Relaxed structures: LaNi4Ge2

Films of LaNi4Ge2 with (101) faces were cut to different thicknesses. Each has the bulk's composition, and bare surfaces. Indices refer to the conventional cell of the ordered crystal (I4/mcm). The in-plane lattice was held at the bulk's, and all atoms relaxed.

The (101) surface of LaNi4Ge2 (I4/mcm), 5.2 Å film, relaxed in r2SCAN:
14
Lattice="6.4328 0.0116 0 -2.1626 6.0584 0 0 0 18.0129" pbc="T T F"
Ni 5.026 0.651 6.853
La 1.354 3.986 7.319
Ge 4.37 5.051 7.427
Ge 2.857 1.227 7.539
Ni 4.567 2.78 8.15
Ni 0.437 1.365 8.266
Ni -0.235 5.566 8.861
Ni 4.593 0.442 9.152
Ni 3.921 4.644 9.747
Ni -0.209 3.229 9.863
Ge 1.5 4.781 10.474
Ge -0.012 0.958 10.586
La 3.004 2.022 10.694
Ni -0.668 5.358 11.16

The (101) surface of LaNi4Ge2 (I4/mcm), 5.2 Å film, relaxed in PBEsol:
14
Lattice="6.3947 0.0024 0 -2.1583 6.0195 0 0 0 18.0129" pbc="T T F"
Ni 4.984 0.643 6.834
La 1.353 3.971 7.363
Ge 4.34 5.025 7.441
Ge 2.82 1.22 7.524
Ni 4.543 2.753 8.142
Ni 0.427 1.378 8.258
Ni -0.237 5.541 8.886
Ni 4.56 0.42 9.127
Ni 3.897 4.583 9.755
Ni -0.219 3.207 9.871
Ge 1.504 4.74 10.489
Ge -0.016 0.936 10.572
La 2.971 1.99 10.65
Ni -0.661 5.317 11.179

The (101) surface of LaNi4Ge2 (I4/mcm), 7.8 Å film, relaxed in r2SCAN:
21
Lattice="6.4328 0.0116 0 -2.1626 6.0584 0 0 0 20.6276" pbc="T T F"
Ni 5.303 0.075 6.821
Ge 3.123 0.976 7.245
La 1.026 3.77 7.306
Ni 0.818 1.106 7.566
Ni 4.997 2.223 8.002
Ge 4.303 4.533 8.182
Ni 2.259 5.865 8.935
Ni -0.224 5.803 9.119
Ge -0.029 1.282 9.787
Ni -0.664 3.658 10.025
La 3.21 2.164 10.314
Ni 3.763 5.081 10.602
Ge 1.312 4.876 10.84
Ni 1.363 0.149 11.509
Ni 0.582 2.507 11.693
Ge -1.362 3.981 12.446
Ni 2.662 3.866 12.626
Ni 0.86 5.614 13.061
La 5.46 0.651 13.321
Ge 2.122 1.681 13.383
Ni 0.537 3.428 13.806

The (101) surface of LaNi4Ge2 (I4/mcm), 7.8 Å film, relaxed in PBEsol:
21
Lattice="6.3947 0.0024 0 -2.1583 6.0195 0 0 0 20.6276" pbc="T T F"
Ni 5.169 0.047 6.789
Ge 3.044 0.991 7.267
La 1.03 3.763 7.411
Ni 0.733 1.051 7.564
Ni 4.938 2.223 7.989
Ge 4.265 4.531 8.175
Ni 2.26 5.896 8.964
Ni -0.224 5.787 9.127
Ge -0.029 1.287 9.799
Ni -0.675 3.634 10.017
La 3.201 2.163 10.314
Ni 3.737 5.031 10.611
Ge 1.309 4.847 10.829
Ni 1.375 0.162 11.501
Ni 0.638 2.536 11.664
Ge -1.324 3.961 12.453
Ni 2.671 3.818 12.639
Ni 0.83 5.484 13.064
La 5.441 0.66 13.216
Ge 2.152 1.62 13.361
Ni 0.545 3.3 13.838

The (101) surface of LaNi4Ge2 (I4/mcm), 10.5 Å film, relaxed in r2SCAN:
28
Lattice="6.4328 0.0116 0 -2.1626 6.0584 0 0 0 23.2424" pbc="T T F"
Ni 5.374 0.126 6.864
La 1.119 3.851 7.249
Ge 3.202 1.04 7.255
Ni 0.896 1.197 7.597
Ni 5.078 2.294 7.98
Ge 4.386 4.581 8.147
Ni 2.338 5.996 9.01
Ni -0.157 5.825 9.098
Ge 0.054 1.342 9.83
Ni -0.541 3.658 9.972
La 3.217 2.286 10.26
Ni 3.907 5.106 10.556
Ge 1.388 4.946 10.879
Ni 1.569 0.262 11.473
Ni 0.697 2.681 11.769
Ge -1.284 4.055 12.363
Ni 2.629 3.907 12.686
La 5.482 0.668 12.982
Ni 0.644 5.344 13.27
Ge 2.212 1.601 13.412
Ni 0.261 3.177 14.144
Ni 4.199 3.017 14.233
Ge 2.151 4.432 15.095
Ni 3.622 0.66 15.263
Ni 1.371 1.746 15.645
Ge 5.497 1.915 15.988
La -1.015 5.15 15.993
Ni 3.325 2.828 16.379

The (101) surface of LaNi4Ge2 (I4/mcm), 10.5 Å film, relaxed in PBEsol:
28
Lattice="6.3947 0.0024 0 -2.1583 6.0195 0 0 0 23.2424" pbc="T T F"
Ni 5.229 0.098 6.836
Ge 3.104 1.042 7.284
La 1.105 3.829 7.368
Ni 0.794 1.145 7.59
Ni 4.996 2.279 7.975
Ge 4.323 4.568 8.15
Ni 2.309 5.993 9.029
Ni -0.189 5.816 9.12
Ge 0.043 1.336 9.841
Ni -0.559 3.633 9.967
La 3.2 2.267 10.281
Ni 3.865 5.055 10.56
Ge 1.365 4.913 10.877
Ni 1.55 0.254 11.487
Ni 0.699 2.665 11.755
Ge -1.274 4.026 12.366
Ni 2.621 3.886 12.683
La 5.443 0.655 12.962
Ni 0.649 5.305 13.276
Ge 2.206 1.583 13.402
Ni 0.279 3.123 14.123
Ni 4.176 2.948 14.213
Ge 2.163 4.373 15.092
Ni 3.648 0.642 15.268
Ni 1.455 1.775 15.652
La -1.014 5.109 15.874
Ge 5.54 1.879 15.959
Ni 3.414 2.824 16.406

The (101) surface of LaNi4Ge2 (I4/mcm), 13.1 Å film, relaxed in r2SCAN:
35
Lattice="6.4328 0.0116 0 -2.1626 6.0584 0 0 0 25.8571" pbc="T T F"
Ni 5.364 0.049 6.84
Ge 3.186 0.953 7.245
La 1.085 3.775 7.259
Ni 0.884 1.11 7.578
Ni 5.068 2.206 7.969
Ge 4.374 4.508 8.138
Ni 2.315 5.891 8.977
Ni -0.192 5.766 9.138
Ge 0.058 1.276 9.823
Ni -0.569 3.57 9.957
La 3.199 2.222 10.229
Ni 3.93 5.056 10.526
Ge 1.381 4.889 10.857
Ni 1.538 0.207 11.535
Ni 0.72 2.664 11.742
Ge -1.284 3.993 12.4
Ni 2.71 3.851 12.629
La 5.403 0.668 12.929
Ni 0.713 5.256 13.228
Ge 2.196 1.544 13.457
Ni 0.268 2.982 14.115
Ni 4.112 2.933 14.322
Ge 2.139 4.356 15.001
Ni 3.598 0.753 15.331
La -0.985 5.165 15.628
Ni 1.557 2.074 15.9
Ge 5.618 1.901 16.034
Ni 3.496 3.172 16.719
Ni 2.767 5.573 16.88
Ge 2.932 0.985 17.72
Ni 0.53 0.861 17.888
Ni 5.183 2.623 18.279
La 1.19 3.701 18.598
Ge 4.258 4.737 18.612
Ni 4.833 0.422 19.017

The (101) surface of LaNi4Ge2 (I4/mcm), 13.1 Å film, relaxed in PBEsol:
35
Lattice="6.3947 0.0024 0 -2.1583 6.0195 0 0 0 25.8571" pbc="T T F"
Ni 5.215 0.033 6.831
Ge 3.087 0.977 7.287
La 1.078 3.776 7.376
Ni 0.78 1.077 7.583
Ni 4.985 2.215 7.967
Ge 4.312 4.511 8.146
Ni 2.289 5.927 9.019
Ni -0.217 5.77 9.159
Ge 0.04 1.283 9.843
Ni -0.579 3.564 9.95
La 3.181 2.214 10.266
Ni 3.882 5.012 10.538
Ge 1.356 4.868 10.861
Ni 1.515 0.214 11.55
Ni 0.702 2.654 11.744
Ge -1.279 3.971 12.399
Ni 2.69 3.829 12.628
La 5.371 0.658 12.929
Ni 0.709 5.223 13.229
Ge 2.183 1.535 13.458
Ni 0.275 2.954 14.113
Ni 4.098 2.898 14.308
Ge 2.138 4.318 14.996
Ni 3.578 0.725 15.319
La -0.977 5.139 15.591
Ni 1.564 2.057 15.907
Ge 5.603 1.871 16.014
Ni 3.518 3.143 16.698
Ni 2.819 5.554 16.838
Ge 2.961 0.961 17.711
Ni 0.573 0.817 17.89
Ni 5.159 2.498 18.274
La 1.203 3.688 18.481
Ge 4.285 4.635 18.57
Ni 4.836 0.299 19.026
